Relaxed structures from a DFT study of Cd on Si's site in Si3N4 (P63/m)

They can include metastable forms and reference structures, such as a clean host or a free molecule. Learned potentials proposed many of the starting structures, and made any amorphous part.

A periodic cell (CdN96Si71, net moment 2 μB), relaxed in HSE06:
168
Lattice="0 -13.1593 0 11.3963 -6.5797 0 -3.7988 6.5797 11.6104" pbc="T T T"
N 8.618 -15.32 0.734
Si 5.387 -14.683 0.727
Si 10.029 -14.327 0.732
N 5.21 -12.958 0.721
N 1.365 -11.199 0.718
Si -0.218 -10.497 0.72
Si 7.394 -10.482 0.741
N 0.004 -8.788 0.706
N 4.815 -8.781 0.698
Si 1.581 -8.096 0.7
Si 9.197 -8.081 0.726
Si 6.19 -7.697 0.658
N 1.419 -6.376 0.716
N 9.02 -6.364 0.722
N 5.18 -4.466 0.669
Si 3.576 -3.871 0.708
N 1.036 -2.194 0.708
N 3.786 -2.162 0.729
Si 2.409 -1.144 0.716
N 8.978 -11.193 0.75
N 7.595 -8.758 0.788
N 6.155 -6.598 1.876
N 3.782 -11.011 2.129
Si 3.946 -9.305 2.1
Si 6.003 -4.969 2.121
N 10.377 -17.571 2.175
Si 7.821 -15.795 2.191
N 6.229 -15.106 2.183
N 2.36 -13.377 2.175
N 10.048 -13.392 2.175
Si 5.176 -12.026 2.17
Si 2.183 -11.665 2.167
Si 9.843 -11.685 2.172
N 6.588 -11.013 2.186
N 2.406 -8.549 2.153
N 10.091 -8.519 2.151
Si 1.408 -5.438 2.174
Si 8.953 -5.412 2.17
N 0.02 -4.405 2.175
N 2.796 -4.405 2.17
N 7.614 -4.335 2.19
Si 0.249 -2.699 2.159
N 8.622 -15.284 3.637
Si 5.387 -14.681 3.633
Si 10.045 -14.313 3.64
N 5.193 -12.954 3.63
N 9.001 -11.364 3.635
N 1.375 -11.19 3.621
Si 7.451 -10.653 3.631
Si -0.215 -10.493 3.625
N 4.648 -9 3.629
N 7.858 -8.976 3.623
N 0.013 -8.786 3.631
Si 1.597 -8.112 3.629
Si 9.332 -8.075 3.623
Cd 6.264 -7.611 3.628
N 1.441 -6.386 3.629
N 8.998 -6.379 3.626
N 5.196 -4.573 3.631
Si 3.605 -3.911 3.629
N 1.036 -2.207 3.62
N 3.8 -2.192 3.628
Si 2.418 -1.168 3.618
Si 5.176 -12.026 5.09
Si 2.183 -11.665 5.075
N 3.782 -11.012 5.124
N 6.588 -11.013 5.076
N 2.408 -8.548 5.104
N -1.35 -6.813 5.107
Si 1.407 -5.438 5.084
Si 8.954 -5.411 5.082
Si -1.555 -5.106 5.097
Si 6.003 -4.969 5.141
N 0.019 -4.406 5.079
N 2.796 -4.406 5.089
N 7.614 -4.334 5.076
Si 0.247 -2.7 5.08
Si 7.821 -2.635 5.083
N -1.309 -1.942 5.095
N 6.229 -1.948 5.084
N 2.36 -0.217 5.059
N -1.02 2.17 5.074
Si 3.946 -9.305 5.158
N 6.153 -6.598 5.38
N 8.617 -15.315 6.543
N 5.211 -12.959 6.54
N 1.365 -11.196 6.521
N 8.976 -11.195 6.52
Si -0.218 -10.495 6.529
Si 7.393 -10.482 6.522
N 7.594 -8.758 6.466
Si 9.194 -8.081 6.52
N 1.418 -6.375 6.542
N 9.019 -6.364 6.53
N 1.035 -2.197 6.529
N 3.785 -2.164 6.528
Si 5.387 -1.525 6.54
Si 2.408 -1.146 6.514
N 0.005 -8.785 6.555
N 4.816 -8.783 6.56
Si 1.583 -8.095 6.558
Si -1.366 -7.745 6.554
Si 6.189 -7.697 6.597
N 5.182 -4.466 6.593
Si 3.577 -3.873 6.552
N 2.375 -0.198 7.95
Si 5.178 -12.005 7.983
N 3.794 -10.971 7.993
N 6.581 -10.978 7.971
Si 4.01 -9.258 8.014
N 2.428 -8.549 7.999
N -1.403 -6.782 7.991
Si 1.379 -5.422 7.99
Si -1.595 -5.063 7.982
Si 5.997 -5.05 8.002
N -0.007 -4.392 7.974
N 2.771 -4.395 7.997
N 7.595 -4.386 7.989
Si 0.204 -2.681 7.967
Si 7.805 -2.672 7.984
N -1.38 -1.972 7.968
N 6.228 -1.956 7.991
Si -2.424 1.157 7.982
Si 2.201 1.523 7.974
N -1.026 2.18 7.98
N 6.163 -6.779 8.064
Si 7.38 -10.483 9.428
N -0.002 -8.764 9.443
N 7.593 -8.77 9.419
Si 1.591 -8.095 9.446
Si -1.383 -7.731 9.439
N 1.412 -6.37 9.439
N -2.433 -4.606 9.427
Si 3.586 -3.901 9.446
N 1.015 -2.185 9.407
N 3.794 -2.186 9.439
Si -2.212 -1.517 9.42
Si 5.387 -1.514 9.435
Si 2.407 -1.152 9.387
N -2.387 0.205 9.43
N 5.209 0.208 9.432
N 1.368 1.985 9.413
Si -0.215 2.681 9.427
N -2.783 4.407 9.433
N 4.819 -8.768 9.462
Si 6.208 -7.733 9.476
N 5.167 -4.6 9.462
N 2.362 -0.2 10.801
Si 5.172 -12.003 10.881
N 3.794 -10.97 10.891
N 6.574 -10.983 10.877
Si 4.005 -9.258 10.905
N 2.432 -8.535 10.891
N -1.422 -6.777 10.881
N 6.196 -6.783 10.915
Si 1.381 -5.423 10.888
Si -1.596 -5.057 10.875
Si 6.004 -5.061 10.899
N -0.005 -4.39 10.869
N 2.781 -4.395 10.902
N 7.593 -4.389 10.887
Si 0.209 -2.677 10.855
Si 7.806 -2.677 10.877
N -1.376 -1.975 10.866
N 6.221 -1.968 10.887
Si -2.42 1.157 10.878
Si 2.195 1.529 10.871
N -1.028 2.185 10.875

A periodic cell (CdN96Si71, charge -1, net moment 1 μB), relaxed in HSE06:
168
Lattice="0 -13.1593 0 11.3963 -6.5797 0 -3.7988 6.5797 11.6104" pbc="T T T"
N 8.614 -15.307 0.728
Si 5.386 -14.68 0.725
Si 10.031 -14.322 0.73
N 5.208 -12.959 0.717
N 1.353 -11.206 0.714
N 8.981 -11.192 0.745
Si -0.222 -10.496 0.72
Si 7.392 -10.486 0.741
N -0.003 -8.786 0.699
N 4.816 -8.769 0.715
Si 1.584 -8.109 0.71
Si 9.196 -8.082 0.727
Si 6.197 -7.696 0.668
N 1.42 -6.382 0.717
N 9.041 -6.363 0.719
N 5.179 -4.47 0.672
Si 3.577 -3.872 0.711
N 1.033 -2.194 0.709
N 3.784 -2.163 0.729
Si 2.407 -1.142 0.719
N 7.6 -8.764 0.78
N 6.264 -6.57 1.852
N 3.769 -11.019 2.105
N 2.393 -8.578 2.148
Si 6.025 -4.965 2.117
N 10.373 -17.563 2.175
Si 7.824 -15.778 2.19
N 6.227 -15.102 2.181
N 2.352 -13.38 2.175
N 10.049 -13.385 2.173
Si 5.159 -12.016 2.17
Si 2.187 -11.659 2.165
Si 9.838 -11.678 2.173
N 6.593 -11.029 2.178
Si 3.977 -9.297 2.17
N 10.084 -8.523 2.155
Si 1.408 -5.444 2.176
Si 8.95 -5.409 2.171
N 0.021 -4.405 2.174
N 2.797 -4.408 2.172
N 7.626 -4.312 2.194
Si 0.244 -2.698 2.162
N 8.62 -15.258 3.635
Si 5.384 -14.673 3.631
Si 10.055 -14.307 3.639
N 5.186 -12.953 3.629
N 8.995 -11.345 3.633
N 1.366 -11.201 3.622
Si 7.431 -10.634 3.63
Si -0.214 -10.492 3.625
N 4.654 -8.958 3.629
N 7.83 -8.955 3.624
N 0.012 -8.784 3.631
Si 1.613 -8.125 3.629
Si 9.312 -8.073 3.624
Cd 6.185 -7.578 3.628
N 1.443 -6.392 3.629
N 9.013 -6.371 3.627
N 5.204 -4.579 3.63
Si 3.612 -3.915 3.629
N 1.034 -2.21 3.622
N 3.799 -2.194 3.627
Si 2.415 -1.167 3.619
Si 5.159 -12.017 5.088
Si 2.187 -11.659 5.079
N 3.769 -11.02 5.149
N 6.592 -11.029 5.08
Si 3.978 -9.298 5.087
N 2.394 -8.577 5.109
N -1.348 -6.806 5.107
Si 1.407 -5.444 5.081
Si 8.95 -5.409 5.083
Si -1.559 -5.099 5.093
Si 6.025 -4.964 5.142
N 0.02 -4.406 5.078
N 2.797 -4.409 5.087
N 7.626 -4.311 5.073
Si 0.242 -2.699 5.081
Si 7.824 -2.617 5.079
N -1.314 -1.944 5.093
N 6.226 -1.943 5.082
N 2.351 -0.221 5.06
N -1.024 2.178 5.076
N 6.262 -6.57 5.402
N 8.613 -15.301 6.544
N 5.21 -12.96 6.541
N 1.353 -11.204 6.528
N 8.978 -11.195 6.522
Si -0.221 -10.493 6.53
Si 7.39 -10.486 6.519
N 4.817 -8.771 6.542
N 7.599 -8.764 6.471
Si 1.586 -8.108 6.546
Si 9.194 -8.082 6.521
N 1.419 -6.381 6.54
N 9.04 -6.362 6.534
Si 3.578 -3.874 6.548
N 1.032 -2.199 6.532
N 3.784 -2.165 6.527
Si 5.385 -1.522 6.538
Si 2.405 -1.145 6.513
N -0.002 -8.784 6.563
Si -1.364 -7.739 6.554
Si 6.196 -7.696 6.586
N 5.181 -4.469 6.589
Si 5.175 -12.004 7.981
N 3.795 -10.969 8.001
N 6.581 -10.981 7.971
Si 4.014 -9.253 7.991
N 2.426 -8.552 7.997
N -1.402 -6.78 7.994
Si 1.38 -5.427 7.985
Si -1.594 -5.061 7.982
Si 5.999 -5.057 7.995
N -0.005 -4.394 7.973
N 2.773 -4.398 7.994
N 7.596 -4.387 7.986
Si 0.205 -2.683 7.974
Si 7.805 -2.672 7.982
N -1.378 -1.974 7.972
N 6.227 -1.959 7.99
N 2.375 -0.199 7.951
Si -2.42 1.157 7.984
Si 2.202 1.524 7.974
N -1.029 2.186 7.986
N 6.162 -6.783 8.065
Si 7.38 -10.482 9.426
N -0.002 -8.765 9.446
N 7.593 -8.77 9.419
Si 1.593 -8.097 9.442
Si -1.382 -7.73 9.44
N 1.412 -6.372 9.437
N -2.433 -4.606 9.427
Si 3.587 -3.904 9.444
N 1.013 -2.187 9.414
N 3.794 -2.188 9.434
Si -2.211 -1.52 9.424
Si 5.386 -1.515 9.434
Si 2.404 -1.155 9.388
N -2.383 0.204 9.432
N 5.211 0.207 9.432
N 1.368 1.981 9.417
Si -0.213 2.68 9.43
N -2.783 4.408 9.432
N 4.816 -8.768 9.455
Si 6.206 -7.736 9.473
N 5.17 -4.601 9.457
N 2.362 -0.205 10.799
Si 5.175 -12.004 10.881
N 3.794 -10.972 10.897
N 6.57 -10.978 10.873
Si 4.004 -9.258 10.899
N 2.43 -8.537 10.888
N -1.422 -6.776 10.882
N 6.197 -6.781 10.911
Si 1.378 -5.422 10.887
Si -1.595 -5.053 10.879
Si 6.006 -5.061 10.896
N -0.004 -4.387 10.862
N 2.783 -4.4 10.898
N 7.596 -4.391 10.884
Si 0.214 -2.672 10.878
Si 7.806 -2.678 10.877
N -1.377 -1.977 10.869
N 6.221 -1.97 10.885
Si -2.417 1.152 10.882
Si 2.197 1.521 10.876
N -1.028 2.184 10.878

A periodic cell (CdN96Si71, charge -2), relaxed in HSE06:
168
Lattice="0 -13.1593 0 11.3963 -6.5797 0 -3.7988 6.5797 11.6104" pbc="T T T"
N 8.612 -15.332 0.729
Si 5.384 -14.684 0.739
Si 10.013 -14.311 0.736
N 1.373 -11.189 0.722
N 8.984 -11.184 0.749
Si -0.213 -10.492 0.731
N -0.007 -8.779 0.74
N 7.596 -8.78 0.735
N 4.814 -8.747 0.724
Si 1.584 -8.105 0.722
Si 9.186 -8.111 0.718
Si 6.222 -7.733 0.715
N 1.395 -6.388 0.707
N 9.004 -6.385 0.719
N 5.187 -4.604 0.707
Si 3.595 -3.919 0.677
N 1.016 -2.174 0.725
N 3.795 -2.2 0.702
Si 2.418 -1.157 0.727
N 5.192 -12.965 0.752
Si 7.392 -10.498 0.77
N 2.796 -4.442 2.083
N 10.378 -17.584 2.173
Si 7.803 -15.833 2.182
N 6.22 -15.127 2.19
N 2.384 -13.362 2.173
N 9.975 -13.366 2.182
Si 5.176 -12.013 2.195
Si 2.213 -11.638 2.17
Si 9.815 -11.641 2.192
N 3.802 -10.965 2.175
N 6.572 -10.987 2.208
Si 4.011 -9.251 2.174
N 2.422 -8.559 2.17
N 10.023 -8.56 2.166
N 6.198 -6.783 2.162
Si 1.384 -5.439 2.168
Si 8.971 -5.435 2.17
Si 6.004 -5.057 2.172
N 0.008 -4.389 2.187
N 7.601 -4.389 2.153
Si 0.214 -2.676 2.178
N 8.621 -15.333 3.621
Si 10.016 -14.315 3.63
N 1.385 -11.151 3.606
N 8.952 -11.204 3.632
Si -0.214 -10.501 3.621
Si 7.387 -10.471 3.635
N -0.021 -8.798 3.631
N 7.612 -8.769 3.605
N 4.817 -8.74 3.62
Si 1.565 -8.124 3.615
Si 9.203 -8.104 3.624
Si 6.232 -7.734 3.613
N 1.28 -6.439 3.576
N 9.027 -6.384 3.617
N 5.185 -4.605 3.615
Si 3.564 -3.935 3.563
N 0.992 -2.151 3.622
N 3.784 -2.198 3.6
Si 2.407 -1.152 3.635
Si 5.373 -14.686 3.652
N 5.199 -12.95 3.651
N 2.575 -4.459 4.754
N 6.237 -6.801 5.049
Si 1.3 -5.453 5.022
N 7.652 -4.385 5.011
N 2.304 -0.156 5.049
Si 5.195 -11.969 5.084
Si 2.209 -11.607 5.064
N 3.803 -10.941 5.075
N 6.566 -10.919 5.075
Si 4.01 -9.224 5.079
N 2.42 -8.53 5.074
N -1.435 -6.793 5.085
Si 8.998 -5.432 5.068
Si -1.637 -5.07 5.094
Si 6.053 -5.067 5.076
N -0.072 -4.396 5.096
Si 0.221 -2.696 5.082
Si 7.812 -2.676 5.075
N -1.372 -1.975 5.078
N 6.252 -1.94 5.082
N -0.986 2.147 5.077
N 8.626 -15.355 6.532
N 5.354 -12.851 6.537
N 8.908 -11.22 6.538
N 1.399 -11.142 6.524
Si -0.196 -10.482 6.52
Si 7.361 -10.459 6.543
N -0.001 -8.769 6.528
N 7.601 -8.757 6.536
N 4.814 -8.715 6.532
Si 1.585 -8.071 6.532
Si 9.195 -8.099 6.528
Si -1.387 -7.74 6.534
Si 6.23 -7.699 6.532
N 1.363 -6.363 6.533
N 9.016 -6.375 6.524
N 5.404 -4.687 6.532
Cd 3.472 -3.916 6.53
N 1.016 -2.161 6.53
N 3.84 -1.86 6.526
Si 5.415 -1.433 6.533
Si 2.404 -1.078 6.527
Si 5.196 -11.969 7.99
N 3.805 -10.941 7.983
N 6.566 -10.919 8.013
Si 4.01 -9.225 7.984
N 2.421 -8.529 7.99
N -1.435 -6.793 7.985
N 6.236 -6.801 8.015
Si 1.299 -5.454 8.044
Si -1.639 -5.07 7.981
Si 6.054 -5.067 7.989
N -0.073 -4.396 7.977
N 7.653 -4.385 8.049
Si 0.22 -2.695 7.978
Si 7.812 -2.676 7.99
N -1.374 -1.977 7.979
N 6.252 -1.941 7.983
N 2.306 -0.157 8.005
Si -2.398 1.148 7.98
Si 2.21 1.552 7.985
N -0.985 2.146 7.962
N 2.576 -4.461 8.305
N -0.019 -8.797 9.423
N 4.817 -8.741 9.444
Si -1.379 -7.735 9.439
N -2.45 -4.626 9.445
N 5.186 -4.605 9.45
N 0.992 -2.152 9.438
Si -2.196 -1.524 9.431
Si 5.375 -1.529 9.415
Si 2.408 -1.153 9.419
N -2.372 0.194 9.429
N 5.205 0.209 9.425
N 1.39 2.011 9.439
Si -0.211 2.659 9.414
N -2.776 4.407 9.444
Si 7.384 -10.471 9.456
N 7.61 -8.769 9.471
Si 1.565 -8.122 9.451
Si 6.23 -7.733 9.451
N 1.277 -6.437 9.492
Si 3.564 -3.937 9.497
N 3.785 -2.2 9.455
Si 5.177 -12.014 10.88
N 3.808 -10.966 10.878
N 6.572 -10.986 10.897
Si 4.01 -9.251 10.889
N 2.424 -8.555 10.897
N -1.423 -6.786 10.891
N 6.193 -6.783 10.902
Si 1.38 -5.439 10.901
Si -1.588 -5.064 10.883
Si 6.006 -5.055 10.894
N 0.001 -4.388 10.891
N 7.602 -4.389 10.905
Si 0.212 -2.675 10.883
Si 7.806 -2.674 10.884
N -1.377 -1.984 10.888
N 6.222 -1.968 10.877
N 2.391 -0.202 10.879
Si -2.422 1.145 10.876
Si 2.219 1.521 10.877
N -1.015 2.153 10.85
N 2.793 -4.442 10.976

A periodic cell (CdN96Si71, net moment 2 μB), relaxed in DD-r2SCAN (24.8% exact exchange):
168
Lattice="0 -13.1054 0 11.3496 -6.5527 0 -3.7832 6.5527 11.5686" pbc="T T T"
N 8.581 -15.258 0.733
Si 5.364 -14.619 0.725
Si 9.987 -14.27 0.731
N 5.188 -12.9 0.719
N 1.362 -11.152 0.716
N 8.941 -11.147 0.749
Si -0.214 -10.454 0.718
Si 7.365 -10.436 0.738
N 0.004 -8.751 0.706
N 4.793 -8.747 0.693
Si 1.574 -8.059 0.697
Si 9.157 -8.044 0.723
Si 6.163 -7.664 0.656
N 1.413 -6.346 0.714
N 8.982 -6.334 0.72
N 5.161 -4.447 0.667
Si 3.564 -3.854 0.706
N 1.029 -2.185 0.706
N 3.77 -2.152 0.727
Si 2.397 -1.14 0.713
N 7.564 -8.72 0.786
N 6.124 -6.572 1.867
N 3.767 -10.965 2.126
Si 3.924 -9.268 2.085
N 2.396 -8.511 2.146
N 10.048 -8.482 2.143
Si 5.978 -4.951 2.113
N 10.336 -17.497 2.168
Si 7.786 -15.729 2.184
N 6.202 -15.041 2.175
N 2.351 -13.323 2.167
N 10.007 -13.339 2.168
Si 5.155 -11.974 2.163
Si 2.175 -11.619 2.16
Si 9.804 -11.64 2.164
N 6.56 -10.961 2.18
Si 1.404 -5.412 2.166
Si 8.917 -5.385 2.162
N 0.02 -4.386 2.167
N 2.786 -4.384 2.163
N 7.582 -4.316 2.183
Si 0.245 -2.686 2.151
N 8.585 -15.222 3.625
Si 5.365 -14.617 3.62
Si 10.002 -14.256 3.628
N 5.173 -12.898 3.618
N 8.966 -11.321 3.622
N 1.371 -11.145 3.608
Si 7.423 -10.618 3.618
Si -0.212 -10.451 3.612
N 4.62 -8.949 3.616
N 7.835 -8.945 3.612
N 0.013 -8.749 3.619
Si 1.588 -8.074 3.616
Si 9.302 -8.036 3.61
Cd 6.255 -7.576 3.616
N 1.435 -6.357 3.616
N 8.959 -6.35 3.614
N 5.177 -4.552 3.618
Si 3.593 -3.894 3.617
N 1.03 -2.198 3.607
N 3.784 -2.181 3.615
Si 2.407 -1.164 3.605
N 2.351 -0.218 5.041
Si 5.155 -11.975 5.072
Si 2.175 -11.619 5.056
N 3.767 -10.965 5.101
N 6.56 -10.962 5.057
Si 3.924 -9.269 5.148
N 2.397 -8.51 5.086
N -1.343 -6.787 5.09
Si 1.403 -5.412 5.066
Si 8.918 -5.385 5.066
Si -1.547 -5.088 5.08
Si 5.979 -4.951 5.123
N 0.019 -4.387 5.06
N 2.787 -4.385 5.071
N 7.582 -4.315 5.059
Si 0.244 -2.688 5.062
Si 7.786 -2.622 5.066
N -1.305 -1.931 5.078
N 6.202 -1.936 5.066
N -1.014 2.163 5.056
N 6.122 -6.571 5.364
N 7.562 -8.72 6.442
N 8.58 -15.253 6.52
N 5.189 -12.902 6.517
N 1.362 -11.149 6.497
N 8.94 -11.15 6.497
Si -0.214 -10.451 6.506
Si 7.364 -10.436 6.499
N 0.005 -8.748 6.531
N 4.795 -8.749 6.539
Si 1.576 -8.058 6.535
Si 9.154 -8.044 6.498
Si -1.362 -7.715 6.531
N 1.412 -6.345 6.519
N 8.982 -6.334 6.508
Si 3.565 -3.856 6.529
N 1.028 -2.188 6.506
N 3.77 -2.153 6.504
Si 5.364 -1.514 6.516
Si 2.396 -1.142 6.491
Si 6.162 -7.664 6.574
N 5.162 -4.447 6.571
N 6.555 -10.93 7.943
N -0.008 -4.373 7.945
Si 0.2 -2.669 7.938
N -1.377 -1.961 7.94
N 2.364 -0.198 7.921
Si 2.193 1.515 7.946
Si 5.159 -11.952 7.955
N 3.778 -10.925 7.965
Si 3.991 -9.219 7.988
N 2.416 -8.511 7.971
N -1.398 -6.756 7.963
N 6.136 -6.752 8.037
Si 1.375 -5.396 7.961
Si -1.588 -5.043 7.953
Si 5.972 -5.03 7.975
N 2.761 -4.373 7.968
N 7.564 -4.367 7.962
Si 7.77 -2.659 7.956
N 6.2 -1.946 7.962
Si -2.412 1.156 7.954
N -1.02 2.173 7.951
Si 7.353 -10.438 9.395
N -0.002 -8.727 9.409
N 4.798 -8.732 9.43
N 7.562 -8.732 9.388
Si 1.583 -8.058 9.413
Si -1.38 -7.7 9.405
Si 6.181 -7.702 9.443
N 1.406 -6.34 9.405
N -2.421 -4.587 9.393
N 5.147 -4.581 9.429
Si 3.574 -3.884 9.412
N 1.008 -2.176 9.372
N 3.778 -2.175 9.403
Si -2.205 -1.507 9.386
Si 5.364 -1.504 9.401
Si 2.395 -1.148 9.353
N -2.378 0.208 9.397
N 5.188 0.211 9.399
N 1.364 1.977 9.379
Si -0.211 2.671 9.393
N -2.774 4.389 9.399
Si 5.153 -11.95 10.843
N 6.549 -10.936 10.839
N -1.417 -6.75 10.843
Si 1.377 -5.397 10.849
Si -1.589 -5.038 10.836
N -0.005 -4.371 10.829
N 7.562 -4.37 10.849
Si 0.206 -2.665 10.814
Si 7.771 -2.664 10.839
N -1.372 -1.964 10.828
N 6.193 -1.957 10.848
N 2.351 -0.2 10.761
Si -2.408 1.156 10.84
Si 2.187 1.522 10.832
N -1.023 2.179 10.836
N 3.778 -10.924 10.852
Si 3.985 -9.218 10.867
N 2.42 -8.497 10.852
N 6.17 -6.756 10.877
Si 5.98 -5.042 10.861
N 2.771 -4.373 10.863

A periodic cell (CdN96Si71, charge -1, net moment 1 μB), relaxed in DD-r2SCAN (24.8% exact exchange):
168
Lattice="0 -13.1054 0 11.3496 -6.5527 0 -3.7832 6.5527 11.5686" pbc="T T T"
N 8.577 -15.245 0.726
Si 5.363 -14.615 0.723
Si 9.988 -14.264 0.728
N 5.187 -12.902 0.715
N 1.35 -11.16 0.712
N 8.946 -11.146 0.743
Si -0.218 -10.452 0.718
Si 7.364 -10.441 0.738
N -0.003 -8.749 0.699
N 4.795 -8.734 0.713
Si 1.577 -8.072 0.709
Si 9.156 -8.045 0.725
Si 6.171 -7.666 0.665
N 1.413 -6.352 0.716
N 9.003 -6.333 0.718
N 5.16 -4.452 0.67
Si 3.566 -3.856 0.71
N 1.026 -2.185 0.707
N 3.769 -2.153 0.727
Si 2.395 -1.139 0.717
N 7.569 -8.727 0.777
N 6.236 -6.544 1.843
N 3.753 -10.972 2.099
N 2.381 -8.54 2.141
N 10.04 -8.486 2.148
Si 6.001 -4.946 2.11
N 10.333 -17.489 2.168
Si 7.789 -15.712 2.183
N 6.199 -15.037 2.174
N 2.343 -13.326 2.168
N 10.008 -13.332 2.166
Si 5.139 -11.964 2.162
Si 2.179 -11.612 2.158
Si 9.799 -11.632 2.166
N 6.567 -10.98 2.171
Si 3.959 -9.257 2.163
Si 1.404 -5.418 2.169
Si 8.915 -5.383 2.163
N 0.02 -4.386 2.167
N 2.787 -4.387 2.165
N 7.594 -4.293 2.186
Si 0.24 -2.685 2.155
N 8.583 -15.197 3.623
Si 5.361 -14.609 3.619
Si 10.012 -14.25 3.627
N 5.165 -12.896 3.617
N 8.96 -11.299 3.621
N 1.363 -11.155 3.61
Si 7.401 -10.596 3.617
Si -0.21 -10.448 3.613
N 4.633 -8.922 3.616
N 7.802 -8.92 3.613
N 0.012 -8.747 3.619
Si 1.606 -8.088 3.616
Si 9.278 -8.033 3.612
Cd 6.159 -7.545 3.615
N 1.436 -6.362 3.616
N 8.973 -6.342 3.615
N 5.184 -4.561 3.618
Si 3.6 -3.899 3.617
N 1.028 -2.2 3.609
N 3.784 -2.184 3.615
Si 2.403 -1.163 3.606
N 2.342 -0.221 5.043
Si 5.139 -11.964 5.071
Si 2.179 -11.613 5.062
N 3.753 -10.974 5.13
N 6.567 -10.981 5.064
Si 3.96 -9.258 5.07
N 2.382 -8.54 5.091
N -1.342 -6.779 5.089
Si 1.403 -5.418 5.064
Si 8.916 -5.382 5.067
Si -1.552 -5.08 5.076
Si 6.001 -4.945 5.125
N 0.019 -4.387 5.06
N 2.788 -4.388 5.07
N 7.595 -4.292 5.056
Si 0.239 -2.687 5.064
Si 7.789 -2.605 5.062
N -1.311 -1.934 5.076
N 6.199 -1.932 5.065
N -1.017 2.171 5.059
N 6.233 -6.544 5.386
N 7.568 -8.727 6.449
N 8.576 -15.239 6.521
N 5.188 -12.903 6.518
N 1.35 -11.158 6.505
N 8.943 -11.149 6.5
Si -0.217 -10.45 6.508
Si 7.362 -10.441 6.497
N -0.002 -8.747 6.539
N 4.795 -8.735 6.52
Si 1.579 -8.072 6.524
Si 9.155 -8.045 6.5
Si -1.36 -7.709 6.531
N 1.412 -6.351 6.517
N 9.002 -6.332 6.512
Si 3.567 -3.858 6.526
N 1.025 -2.19 6.509
N 3.768 -2.155 6.503
Si 5.362 -1.511 6.515
Si 2.393 -1.142 6.491
Si 6.17 -7.665 6.564
N 5.162 -4.451 6.567
N 6.556 -10.934 7.944
N -0.005 -4.375 7.945
Si 0.201 -2.671 7.946
N -1.375 -1.963 7.944
N 2.365 -0.2 7.923
Si 2.194 1.517 7.946
Si 5.156 -11.951 7.954
N 3.779 -10.923 7.973
Si 3.995 -9.214 7.964
N 2.414 -8.514 7.969
N -1.396 -6.754 7.966
N 6.137 -6.756 8.038
Si 1.376 -5.402 7.957
Si -1.586 -5.041 7.954
Si 5.975 -5.038 7.968
N 2.763 -4.377 7.965
N 7.565 -4.368 7.958
Si 7.77 -2.659 7.954
N 6.199 -1.948 7.961
Si -2.409 1.155 7.956
N -1.023 2.179 7.958
Si 7.352 -10.438 9.394
N -0.002 -8.727 9.413
N 4.794 -8.733 9.422
N 7.562 -8.733 9.388
Si 1.585 -8.06 9.409
Si -1.378 -7.7 9.407
Si 6.179 -7.705 9.44
N 1.406 -6.342 9.403
N -2.421 -4.588 9.394
N 5.15 -4.581 9.424
Si 3.575 -3.886 9.41
N 1.007 -2.178 9.381
N 3.778 -2.178 9.4
Si -2.203 -1.51 9.391
Si 5.363 -1.505 9.401
Si 2.392 -1.151 9.355
N -2.374 0.207 9.399
N 5.189 0.21 9.399
N 1.364 1.974 9.384
Si -0.209 2.67 9.397
N -2.774 4.39 9.399
Si 5.155 -11.951 10.843
N 6.545 -10.931 10.835
N -1.417 -6.75 10.844
Si 1.374 -5.397 10.848
Si -1.588 -5.034 10.84
N -0.004 -4.368 10.824
N 7.565 -4.371 10.846
Si 0.21 -2.659 10.84
Si 7.771 -2.666 10.839
N -1.374 -1.967 10.831
N 6.194 -1.959 10.847
N 2.352 -0.205 10.759
Si -2.406 1.15 10.844
Si 2.188 1.514 10.837
N -1.022 2.178 10.84
N 3.779 -10.926 10.858
Si 3.985 -9.219 10.861
N 2.418 -8.5 10.85
N 6.171 -6.755 10.873
Si 5.982 -5.042 10.858
N 2.773 -4.379 10.859
